Relaxed structures from a DFT study of interstitial C near the interface of SiO2 on the polar faces of 4H-SiC

They can include metastable forms and reference structures, such as a clean host or a free molecule. Learned potentials proposed many of the starting structures, and made any amorphous part.

A periodic cell (C91H8O63Si120), relaxed in r2SCAN:
282
Lattice="11.0972 0 0 -0.4268 11.089 0 -0.8096 0.6209 25.9901" pbc="T T T"
C 4.081 4.614 0.508
C 6.225 6.873 0.547
C 9.317 6.029 0.568
C 3.21 7.621 0.629
C 8.016 1.056 0.738
C 4.977 1.645 0.66
C 8.363 9.09 0.655
C 10.914 0.178 0.769
C 1.936 2.397 0.769
C 10.06 3.073 0.845
C 7.092 3.904 0.753
C 1.014 5.31 0.764
C 0.232 8.317 0.796
C 5.358 9.831 0.757
C 2.364 10.566 0.763
Si 7.972 7.304 1.146
Si 5.784 5.136 1.232
Si 2.788 5.849 1.172
Si 6.647 2.191 1.341
Si 3.668 2.898 1.254
Si 4.939 8.089 1.272
Si 1.945 8.827 1.349
Si 7.089 10.339 1.258
Si 1.518 0.684 1.393
Si 0.655 3.59 1.41
Si 8.805 4.364 1.356
Si -0.189 6.597 1.403
Si 10.051 9.552 1.359
Si 4.084 11.048 1.359
Si 9.68 1.392 1.515
C 5.77 5.129 3.146
C 2.787 5.846 3.12
C 7.932 7.321 3.105
C 6.64 2.164 3.224
C 3.662 2.903 3.171
C 8.777 4.381 3.233
C 4.93 8.071 3.166
C 1.948 8.812 3.228
C 10.047 9.546 3.24
C 7.08 10.323 3.171
C 4.08 11.041 3.234
C 1.517 0.681 3.267
C 9.643 1.402 3.342
C 0.663 3.616 3.279
C -0.195 6.588 3.259
Si 6.215 0.438 3.848
Si 5.354 3.403 3.823
Si 2.382 4.132 3.827
Si 7.482 5.619 3.803
Si 4.49 6.349 3.794
Si 1.528 7.078 3.833
Si 9.612 7.819 3.843
Si 6.647 8.566 3.772
Si 3.657 9.307 3.844
Si 3.231 1.184 3.861
Si 0.252 1.905 3.928
Si 8.34 2.654 3.875
Si 10.481 4.86 3.878
Si 0.663 10.037 3.876
Si 8.768 10.764 3.89
C 6.206 0.425 5.74
C 5.349 3.393 5.727
C 2.378 4.132 5.734
C 7.474 5.612 5.709
C 4.487 6.351 5.703
C 1.522 7.078 5.731
C 9.611 7.818 5.737
C 6.63 8.567 5.691
C 3.646 9.306 5.741
C 3.221 1.178 5.759
C 0.236 1.904 5.797
C 8.331 2.646 5.757
C 10.475 4.86 5.757
C 0.656 10.037 5.768
C 8.757 10.763 5.768
Si 5.764 5.123 6.341
Si 7.896 7.336 6.34
Si 4.924 8.071 6.348
Si 1.515 0.675 6.402
Si 9.609 1.405 6.379
Si 6.62 2.148 6.365
Si 3.649 2.901 6.38
Si 0.671 3.638 6.377
Si 8.756 4.376 6.356
Si 2.795 5.852 6.37
Si -0.19 6.589 6.355
Si 1.942 8.803 6.376
Si 10.04 9.537 6.385
Si 7.048 10.28 6.375
Si 4.073 11.03 6.381
C 6.606 2.134 8.25
C 8.753 4.368 8.236
C 5.753 5.12 8.229
C -0.19 6.592 8.234
C 7.887 7.34 8.221
C 4.915 8.07 8.249
C 1.505 0.677 8.289
C 9.6 1.399 8.251
C 3.64 2.893 8.28
C 0.668 3.637 8.254
C 2.785 5.85 8.27
C 1.934 8.803 8.269
C 10.036 9.541 8.271
C 7.038 10.283 8.272
C 4.061 11.025 8.279
Si 10.06 3.115 8.845
Si 7.015 3.866 8.831
Si 9.184 6.122 8.819
Si 7.896 0.922 8.908
Si 4.907 1.657 8.934
Si 1.934 2.409 8.921
Si 4.059 4.616 8.911
Si 1.075 5.356 8.903
Si 6.189 6.838 8.879
Si 3.215 7.573 8.908
Si 0.222 8.308 8.894
Si 8.319 9.052 8.895
Si 5.333 9.788 8.914
Si 2.356 10.528 8.911
Si -0.642 11.273 8.903
C 10.064 3.1 10.708
C 6.999 3.853 10.684
C 9.177 6.124 10.67
C 7.892 0.926 10.822
C 1.923 2.414 10.828
C 4.054 4.614 10.821
C 1.067 5.349 10.814
C 6.182 6.834 10.78
C 3.21 7.572 10.816
C 0.209 8.301 10.786
C 8.31 9.05 10.793
C 5.324 9.787 10.823
C 2.342 10.528 10.8
C -0.653 11.279 10.796
C 4.895 1.654 10.866
Si 8.746 4.36 11.104
Si 1.486 0.679 11.41
Si 5.785 5.097 11.392
Si -0.244 6.566 11.396
Si 7.896 7.304 11.389
Si 1.912 8.803 11.418
Si 10.026 9.547 11.397
Si 7.033 10.284 11.444
Si 9.599 1.429 11.452
Si 6.619 2.167 11.453
Si 3.615 2.904 11.502
Si 0.617 3.626 11.454
Si 2.778 5.848 11.454
Si 4.916 8.063 11.464
Si 4.034 11.001 11.48
C 8.745 4.341 12.83
C 1.482 0.678 13.269
C 5.822 5.082 13.277
C -0.278 6.536 13.3
C 7.908 7.273 13.287
C 1.885 8.798 13.294
C 10.021 9.56 13.268
C 7.024 10.283 13.337
C 9.589 1.453 13.433
C 6.626 2.178 13.39
C 0.57 3.626 13.407
C 2.788 5.859 13.361
C 4.925 8.054 13.411
C 4.021 10.98 13.403
C 3.588 2.92 13.47
Si 7.643 5.44 13.806
Si 8.362 2.881 13.888
Si 10.203 4.795 13.856
Si 4.556 6.298 13.931
Si 1.427 7.074 13.899
Si 9.603 7.817 13.854
Si 0.622 10.045 13.888
Si 8.734 10.777 13.941
Si 6.166 0.429 13.974
Si 3.164 1.145 13.975
Si 0.228 1.874 13.997
Si 5.352 3.414 13.97
Si 2.247 4.196 14.047
Si 6.667 8.527 13.969
Si 3.56 9.214 14.04
C 8.728 4.409 15.156
H 1.265 7.152 15.345
O 9.541 7.947 15.487
O 0.665 10.207 15.535
O 6.007 0.437 15.589
O 2.943 1.021 15.609
O 5.505 3.622 15.605
O 4.772 6.156 15.564
O 6.987 8.561 15.604
O 8.736 10.514 15.575
O 0.416 1.657 15.661
O 1.967 4.478 15.662
O 3.323 8.93 15.659
Si 8.485 9.002 16.143
Si 1.512 0.539 16.233
H 8.709 4.45 16.242
Si 5.155 4.904 16.533
H 10.337 1.734 17.104
Si 2.364 5.117 17.109
O 2.422 6.733 17.105
Si 3.049 8.234 17.117
Si 6.147 0.752 17.155
O 7.371 1.792 17.311
O 3.844 4.54 17.41
O 6.228 5.282 17.674
O 8.739 8.932 17.713
O 4.808 1.455 17.767
O 4.496 8.178 17.822
O 1.166 11.485 17.839
O 6.018 10.409 17.87
O 9.935 1.495 17.951
O 2.036 9.088 18.052
O 1.452 4.576 18.334
Si 8.53 2.128 18.385
O 8.656 3.745 18.538
O 8.896 6.438 18.694
Si 5.541 9.071 18.657
Si 8.355 7.951 18.939
Si 1.423 10.295 18.943
O 6.745 8.068 19.046
Si 4.486 2.221 19.169
O 2.932 2.636 19.346
Si 5.821 5.037 19.266
O 5.438 3.478 19.424
Si 8.632 5.049 19.502
Si 1.784 3.716 19.686
H 4.76 5.925 19.732
O 0.036 9.951 19.69
O 8.066 1.406 19.761
O 4.836 9.566 20.014
O 0.428 2.97 20.184
O 7.161 5.231 20.152
O 2.459 10.649 20.155
O 4.903 1.165 20.311
O 9.027 8.505 20.284
O 9.705 4.815 20.682
Si 3.997 10.763 20.678
Si 10.039 9.629 20.84
O 2.24 4.701 20.924
Si 8.578 1.088 21.254
Si -0.625 3.525 21.305
O 9.174 10.927 21.26
O 9.415 2.394 21.736
O 0.722 6.605 21.947
O 7.269 0.825 22.188
O -0.358 9.002 22.16
O 4.386 10.675 22.25
Si 1.442 5.187 22.266
O 0.275 4.08 22.545
Si -0.03 7.633 22.944
Si 5.574 11.413 23.076
O 2.35 5.407 23.59
O 9.708 7 23.588
O 6.356 7.876 23.604
O 5.32 1.47 23.969
O 4.052 3.616 24.169
O 1.013 7.914 24.153
O 3.784 8.051 24.171
O 6.119 10.386 24.205
O 8.595 4.684 24.339
O 4.939 5.852 24.264
O 7.586 8.279 24.253
O 2.344 10.068 24.328
O 8.703 10.774 24.274
O 0.033 11.369 24.332
O 2.699 1.525 24.362
O 9.897 2.309 24.367
Si 3.562 5.062 24.607
Si 5.177 7.387 24.669
Si 4.124 2.158 24.778
Si 2.365 8.521 24.774
Si 7.502 9.848 24.806
Si 10.142 0.79 24.9
Si 9.338 6.075 24.875
Si 1.527 11.309 24.913
Si 8.806 3.255 25.114
O 7.546 2.14 25.336
O -0.202 5.713 25.365
H 6.306 4.505 25.647
H 1.038 3.035 25.664
H -0.59 8.908 25.69
H 4.515 10.471 25.656

A periodic cell (C183H16O126Si240, charge +1, net moment 1 μB), relaxed in HSE06:
565
Lattice="10.6704 11.089 0 -11.524 11.089 0 -0.8096 0.6209 25.9901" pbc="T T T"
C 3.656 15.691 0.474
C 4.014 4.618 0.561
C 3.185 7.631 0.614
C 2.741 18.7 0.626
C -4.937 6.867 0.704
C 6.157 6.858 0.688
C -2.82 9.049 0.706
C 8.312 9.093 0.673
C -3.564 12.14 0.749
C 7.58 12.177 0.73
C -6.59 12.725 0.669
C 4.538 12.716 0.682
C 0.486 16.419 0.698
C -0.207 0.195 0.827
C 1.896 2.401 0.804
C -4.045 3.912 0.799
C 0.962 5.335 0.753
C -1.912 6.119 0.845
C 0.193 8.31 0.814
C -5.792 9.818 0.787
C 5.339 9.826 0.779
C -8.768 10.56 0.79
C 2.338 10.578 0.759
C -0.665 11.223 0.767
C 1.469 13.483 0.754
C -1.519 14.15 0.789
C -4.507 14.98 0.775
C -0.231 19.414 0.806
C -1.08 3.126 0.864
C -2.375 17.183 0.914
Si 2.321 16.925 1.128
Si 2.738 5.869 1.205
Si 3.218 13.979 1.237
Si -6.22 8.084 1.332
Si 4.88 8.103 1.329
Si 1.906 8.835 1.341
Si -4.063 10.332 1.282
Si 7.056 10.373 1.276
Si -7.898 13.98 1.289
Si -5.807 16.2 1.309
Si 5.315 16.224 1.298
Si -3.674 18.455 1.324
Si 0.62 3.615 1.429
Si -2.358 4.373 1.434
Si -3.249 7.349 1.371
Si -1.111 9.518 1.379
Si -7.053 11.044 1.384
Si 4.054 11.046 1.38
Si -10.028 11.777 1.437
Si 1.042 11.764 1.383
Si -4.931 13.264 1.37
Si 6.196 13.287 1.369
Si 0.173 14.678 1.365
Si -2.797 15.415 1.371
Si -0.662 17.708 1.421
Si 1.486 19.909 1.363
Si -1.499 20.651 1.393
Si -1.445 1.427 1.539
Si -0.225 6.617 1.472
Si -1.89 12.46 1.506
C 2.752 5.861 3.143
C 2.318 16.929 3.095
C -3.226 7.34 3.248
C -6.221 8.079 3.215
C 4.884 8.084 3.209
C 1.914 8.819 3.23
C -4.063 10.324 3.197
C 7.048 10.337 3.187
C 4.047 11.042 3.25
C -4.929 13.251 3.248
C 6.183 13.257 3.248
C -7.897 13.994 3.198
C 3.201 13.992 3.16
C 0.193 14.715 3.242
C -5.798 16.213 3.197
C 5.301 16.211 3.197
C -3.652 18.443 3.213
C 1.485 19.901 3.241
C 0.63 3.631 3.296
C -2.361 4.389 3.295
C -0.217 6.594 3.316
C -1.094 9.537 3.26
C -7.056 11.044 3.258
C -10.036 11.773 3.3
C 1.049 11.77 3.259
C -1.919 12.489 3.335
C -2.792 15.46 3.251
C -0.661 17.685 3.278
C -1.514 20.64 3.263
C -1.486 1.418 3.362
Si 2.349 4.141 3.849
Si 4.45 6.357 3.831
Si -4.509 8.585 3.845
Si 6.59 8.599 3.833
Si 4.887 14.488 3.846
Si 1.917 15.219 3.811
Si -4.085 16.704 3.842
Si 4.016 17.436 3.815
Si 1.072 18.166 3.84
Si 0.223 1.916 3.949
Si -0.647 4.867 3.918
Si -3.664 5.617 3.872
Si 1.501 7.092 3.868
Si -1.517 7.823 3.901
Si -7.484 9.313 3.875
Si 3.61 9.318 3.87
Si 0.622 10.039 3.88
Si -2.37 10.761 3.903
Si 8.735 10.778 3.91
Si -5.348 11.526 3.874
Si 5.753 11.537 3.868
Si -8.324 12.276 3.891
Si 2.765 12.276 3.858
Si -0.212 12.998 3.915
Si -3.224 13.731 3.891
Si 7.878 13.75 3.914
Si -6.209 14.486 3.862
Si -1.08 15.949 3.878
Si -1.943 18.92 3.884
Si 0.205 21.129 3.897
C 4.458 6.356 5.728
C -4.51 8.578 5.74
C 6.592 8.581 5.728
C 4.888 14.479 5.742
C 1.918 15.222 5.721
C -4.079 16.702 5.732
C 4.023 17.441 5.719
C 1.067 18.167 5.735
C 0.208 1.91 5.813
C 2.351 4.138 5.75
C -0.651 4.863 5.788
C -3.658 5.611 5.756
C 1.498 7.087 5.756
C -1.513 7.821 5.778
C -7.488 9.313 5.764
C 3.611 9.313 5.759
C 0.624 10.04 5.772
C -2.372 10.765 5.779
C 8.728 10.769 5.783
C -5.351 11.516 5.761
C 5.749 11.518 5.754
C -8.331 12.271 5.781
C 2.761 12.27 5.756
C -0.223 12.998 5.786
C -3.225 13.733 5.767
C 7.873 13.737 5.785
C -6.205 14.483 5.753
C -1.08 15.95 5.755
C -1.94 18.912 5.761
C 0.199 21.128 5.782
Si 0.645 3.642 6.397
Si -2.369 4.377 6.385
Si 2.767 5.857 6.393
Si -0.213 6.593 6.381
Si -3.234 7.341 6.37
Si -6.213 8.073 6.373
Si 4.888 8.079 6.372
Si -9.187 8.803 6.39
Si 1.911 8.81 6.394
Si -1.084 9.543 6.403
Si -4.08 10.287 6.402
Si 7.019 10.291 6.399
Si -7.054 11.033 6.402
Si 4.041 11.036 6.39
Si -10.036 11.767 6.418
Si 1.058 11.767 6.4
Si -1.942 12.494 6.383
Si 9.156 12.498 6.396
Si -4.934 13.236 6.383
Si 6.161 13.239 6.383
Si -7.904 13.993 6.402
Si 3.188 13.99 6.383
Si 0.215 14.728 6.373
Si -2.794 15.462 6.366
Si -5.79 16.214 6.362
Si 5.3 16.211 6.362
Si 2.336 16.939 6.376
Si -0.642 17.677 6.362
Si -3.658 18.431 6.358
Si -1.511 20.633 6.403
C -5.372 5.12 8.241
C -3.234 7.342 8.24
C 0.219 14.726 8.248
C -2.792 15.456 8.24
C -5.794 16.211 8.241
C -0.638 17.68 8.235
C -3.661 18.431 8.229
C 0.649 3.638 8.268
C -2.364 4.368 8.256
C 2.763 5.852 8.284
C -0.209 6.592 8.252
C -6.209 8.07 8.264
C 4.89 8.073 8.263
C -9.188 8.802 8.276
C 1.91 8.807 8.28
C -1.083 9.545 8.282
C -4.081 10.288 8.288
C 7.016 10.289 8.285
C -7.058 11.027 8.292
C 4.037 11.03 8.283
C -10.041 11.767 8.3
C 1.054 11.768 8.286
C -1.945 12.488 8.252
C 9.152 12.489 8.262
C -4.94 13.223 8.26
C 6.155 13.224 8.26
C -7.906 13.983 8.293
C 3.188 13.982 8.278
C 2.333 16.938 8.271
C -1.51 20.633 8.281
Si -1.932 6.125 8.829
Si -1.482 14.202 8.843
Si -4.53 14.955 8.834
Si 6.565 14.955 8.837
Si -2.36 17.212 8.818
Si -1.054 3.114 8.855
Si 1.056 5.356 8.918
Si -4.932 6.838 8.89
Si -7.907 7.571 8.914
Si 3.192 7.575 8.918
Si 0.201 8.311 8.904
Si -2.798 9.054 8.906
Si -5.785 9.789 8.925
Si 5.311 9.792 8.921
Si -8.762 10.528 8.919
Si 2.334 10.532 8.914
Si -11.759 11.274 8.912
Si -0.662 11.275 8.906
Si -3.647 12.014 8.917
Si 7.449 12.015 8.918
Si -6.638 12.747 8.946
Si 4.457 12.749 8.938
Si -9.61 13.498 8.933
Si 1.484 13.499 8.918
Si -7.486 15.706 8.922
Si 3.607 15.704 8.914
Si 0.627 16.443 8.903
Si -5.357 17.929 8.887
Si -0.227 19.396 8.899
Si -3.225 20.143 8.901
C -1.043 3.097 10.711
C -1.933 6.125 10.673
C -1.471 14.185 10.7
C -4.541 14.94 10.682
C 6.557 14.94 10.683
C -2.36 17.213 10.664
C 1.054 5.347 10.822
C -4.931 6.834 10.782
C -7.903 7.571 10.816
C 3.195 7.571 10.82
C 0.195 8.3 10.79
C -2.801 9.05 10.797
C -5.786 9.787 10.826
C 5.31 9.787 10.822
C -8.769 10.527 10.803
C 2.329 10.529 10.798
C -11.765 11.278 10.799
C -0.668 11.279 10.794
C -3.645 12.016 10.824
C 7.452 12.015 10.823
C -9.614 13.503 10.833
C 1.481 13.503 10.82
C -7.484 15.703 10.825
C 3.612 15.702 10.816
C 0.625 16.435 10.809
C -5.356 17.923 10.78
C -0.232 19.387 10.785
C -3.227 20.137 10.791
C -6.643 12.743 10.87
C 4.453 12.743 10.863
Si -2.365 4.358 11.092
Si -2.791 15.447 11.086
Si -5.326 5.096 11.385
Si -0.257 6.565 11.398
Si -3.215 7.303 11.387
Si -9.2 8.802 11.416
Si 1.898 8.803 11.416
Si -1.084 9.547 11.394
Si -4.077 10.284 11.442
Si 7.022 10.282 11.435
Si -10.052 11.768 11.409
Si 1.046 11.769 11.401
Si 6.179 13.256 11.448
Si 0.176 14.714 11.448
Si -5.751 16.186 11.389
Si 2.337 16.936 11.446
Si -0.684 17.653 11.39
Si -3.64 18.391 11.382
Si -1.509 20.634 11.393
Si -1.51 1.429 11.455
Si 0.604 3.625 11.46
Si 2.766 5.847 11.457
Si -6.196 8.063 11.463
Si 4.903 8.063 11.462
Si -7.075 11 11.481
Si 4.022 11.001 11.476
Si -1.937 12.518 11.452
Si -4.917 13.256 11.453
Si -7.922 13.994 11.503
Si 3.173 13.994 11.494
C -2.36 4.338 12.814
C -2.786 15.426 12.808
C -5.281 5.08 13.263
C -0.286 6.531 13.295
C -3.198 7.268 13.279
C -9.22 8.795 13.289
C 1.879 8.795 13.287
C -1.083 9.558 13.26
C -4.079 10.28 13.33
C 7.022 10.276 13.319
C -10.05 11.767 13.263
C 1.049 11.768 13.255
C -5.706 16.17 13.268
C 2.356 16.947 13.347
C -0.712 17.619 13.288
C -3.621 18.356 13.274
C -1.507 20.646 13.26
C -1.517 1.451 13.428
C 0.561 3.625 13.409
C 2.782 5.858 13.36
C -6.18 8.054 13.401
C 4.92 8.052 13.401
C -7.081 10.979 13.4
C 4.019 10.978 13.397
C -1.943 12.539 13.427
C -4.904 13.266 13.384
C 6.193 13.264 13.377
C 0.135 14.714 13.396
C -7.943 14.011 13.461
C 3.154 14.011 13.452
Si -0.906 4.792 13.843
Si -3.461 5.436 13.788
Si -1.503 7.813 13.841
Si -1.331 15.881 13.835
Si -3.885 16.524 13.786
Si -1.927 18.901 13.838
Si -2.744 2.88 13.871
Si -6.545 6.296 13.914
Si 4.553 6.296 13.923
Si 1.419 7.072 13.892
Si -10.48 10.045 13.879
Si 0.617 10.045 13.872
Si -2.37 10.771 13.934
Si 8.728 10.772 13.926
Si -3.169 13.97 13.87
Si 0.993 18.159 13.887
Si 0.221 1.872 13.992
Si 2.242 4.194 14.043
Si -4.436 8.524 13.957
Si 6.665 8.523 13.951
Si -7.543 9.212 14.031
Si 3.555 9.21 14.03
Si -5.36 11.516 13.967
Si 5.744 11.512 13.954
Si -8.365 12.236 13.959
Si 2.733 12.236 13.952
Si -0.204 12.962 13.982
Si -6.177 14.503 13.96
Si 4.92 14.501 13.951
Si 1.815 15.285 14.027
C -2.381 4.405 15.13
C -2.802 15.497 15.124
H 1.258 7.147 15.339
H 0.834 18.228 15.334
O -6.313 6.155 15.542
O -1.56 7.935 15.471
O -10.428 10.212 15.523
O 0.669 10.211 15.513
O -1.984 19.027 15.468
O 4.781 6.153 15.552
O -4.111 8.551 15.587
O 6.992 8.551 15.581
O -7.77 8.927 15.649
O 3.329 8.916 15.646
O -2.365 10.497 15.564
O 8.733 10.504 15.556
O -5.489 11.519 15.583
O 5.649 11.502 15.569
O -8.577 12.118 15.588
O 2.522 12.118 15.581
O -0.004 12.745 15.641
O -6.02 14.714 15.59
O 5.083 14.71 15.581
O 1.549 15.576 15.639
O 0.419 1.653 15.652
O 1.977 4.47 15.66
Si -2.616 8.984 16.127
Si -3.039 20.082 16.117
H -2.4 4.443 16.216
Si -10 11.631 16.212
Si 1.097 11.63 16.199
H -2.818 15.538 16.209
Si -6.359 15.993 16.521
Si 4.744 15.993 16.506
H -0.717 1.754 17.11
Si 2.377 5.111 17.102
O 2.421 6.725 17.09
Si -8.029 8.236 17.108
Si 3.063 8.217 17.101
Si -5.344 11.829 17.147
Si 5.795 11.783 17.134
H -1.15 12.815 17.062
Si 1.958 16.217 17.076
O 2.004 17.831 17.087
O 7.021 12.804 17.342
O -4.111 12.852 17.314
O -7.664 15.642 17.406
O 3.434 15.644 17.382
O -4.857 5.263 17.655
O -2.364 8.896 17.695
O 4.457 12.483 17.726
O -6.673 12.551 17.746
O -5.276 16.353 17.66
O -2.787 20.014 17.688
O 4.512 8.149 17.803
O -6.583 8.181 17.813
O 6.064 10.351 17.847
O -9.877 11.491 17.813
O 1.207 11.478 17.797
O -5.069 10.404 17.877
O -1.539 12.588 17.916
O -1.084 1.532 17.974
O 2.058 9.074 18.035
O -9.027 9.091 18.052
O 1.482 4.566 18.338
O 1.068 15.655 18.305
Si -2.938 13.217 18.358
Si 8.16 13.193 18.413
O -2.457 3.727 18.541
O -2.816 14.836 18.476
Si 5.565 9.029 18.636
Si -5.545 9.066 18.661
O -2.597 17.528 18.664
O -2.201 6.431 18.751
Si -2.735 7.952 18.948
Si -9.624 10.314 18.924
Si 1.446 10.294 18.899
Si -3.141 19.035 18.915
O -4.342 8.07 19.066
Si -7.012 13.302 19.146
Si 4.099 13.25 19.105
O -4.75 19.132 19.057
Si -5.292 5.005 19.235
O 2.529 13.607 19.174
O -8.577 13.677 19.299
Si -5.66 16.113 19.253
O 5 14.535 19.387
O -6.088 14.572 19.426
Si -2.835 16.126 19.45
Si -2.491 5.023 19.512
O 0.031 10.003 19.607
Si 1.454 14.722 19.585
O -0.37 21.094 19.63
Si 1.824 3.679 19.666
H -6.687 17.027 19.745
H 4.318 16.984 19.696
O -3.368 12.537 19.762
O 7.747 12.466 19.805
O 4.853 9.534 19.984
O -6.249 9.554 20.019
O -3.968 5.199 20.144
O 2.473 10.617 20.132
O 0.089 14.041 20.127
O -4.3 16.279 20.123
O 0.457 2.976 20.188
O -8.604 10.648 20.16
O -2.446 19.594 20.25
O -2.054 8.561 20.268
O 4.491 12.219 20.279
O -6.588 12.25 20.285
Si 4.013 10.73 20.64
O -1.728 15.909 20.602
O -1.438 4.755 20.698
Si -7.059 10.768 20.681
Si -1.019 9.678 20.786
O 2.07 15.595 20.831
Si -1.407 20.699 20.795
O 2.353 4.608 20.915
Si -0.931 14.648 21.236
Si -0.601 3.513 21.307
O 9.233 10.855 21.337
O -1.868 10.96 21.287
Si 8.225 12.128 21.303
Si -2.86 12.241 21.256
O 0.984 6.662 21.742
O -1.982 13.532 21.712
O 0.824 17.694 21.712
O -1.587 2.332 21.797
O -0.21 9.042 22.04
O -0.572 20.002 22.008
Si 1.319 16.201 22.131
Si 1.529 5.197 22.184
O 4.418 10.627 22.209
O -6.603 10.715 22.241
O 6.878 11.862 22.208
O -4.177 12.031 22.194
O 0.019 15.245 22.428
O 0.301 4.168 22.494
Si 0.204 7.663 22.741
Si -0.097 18.616 22.664
O -1.419 17.713 23.004
Si 5.63 11.263 23.068
Si -5.472 11.552 23.063
O -1.131 6.88 23.25
O 2.196 16.344 23.485
O 2.301 5.446 23.585
O -6.255 12.715 23.85
O 1.205 7.944 23.992
O 6.25 10.037 24.004
O 0.777 18.864 24.009
O 4.933 12.288 24.111
O -2.346 4.6 24.182
O -7.632 14.717 24.215
O -2.839 15.607 24.166
O -5.979 5.983 24.305
O -7.153 8.165 24.275
O 4.005 8.217 24.261
O -4.423 8.27 24.291
O -8.809 10.032 24.329
O 2.407 10.136 24.347
O -4.925 10.674 24.294
O 8.593 11.028 24.328
O 0.028 11.335 24.341
O -1.781 13.171 24.329
O 3.979 14.685 24.253
O -6.728 16.953 24.323
Si -2.056 17.03 24.309
O -4.729 18.244 24.26
O -2.373 10.414 24.356
O -11.102 11.311 24.385
O -8.848 12.561 24.374
O 2.3 12.681 24.37
C -3.474 18.399 24.404
O -3.021 19.591 24.368
O -1.084 2.376 24.473
Si -1.523 5.982 24.518
Si 3.371 16.14 24.586
Si 3.434 5.066 24.664
Si -5.765 7.509 24.824
Si -8.657 8.496 24.764
Si 2.475 8.581 24.75
Si -3.775 9.696 24.839
Si 7.616 9.894 24.84
Si 3.783 13.197 24.803
Si -7.448 13.252 24.771
Si 5.198 7.304 24.858
Si -9.596 11.272 24.941
Si 1.534 11.357 24.906
Si -1.454 11.672 24.892
Si -0.925 0.856 24.977
Si -2.261 3.277 25.128
Si -2.762 14.226 25.074
O -0.122 5.72 25.334
O -0.777 17 25.309
O -2.526 6.888 25.412
O -4.089 13.236 25.364
O 7.126 13.281 25.353
H 0.592 14.099 25.648
H 1.011 3.027 25.7
H -4.803 4.521 25.697
H -0.646 8.868 25.711
H -6.631 10.454 25.684
H 4.491 10.453 25.677
H -5.314 15.568 25.67
H -1.037 20.009 25.702
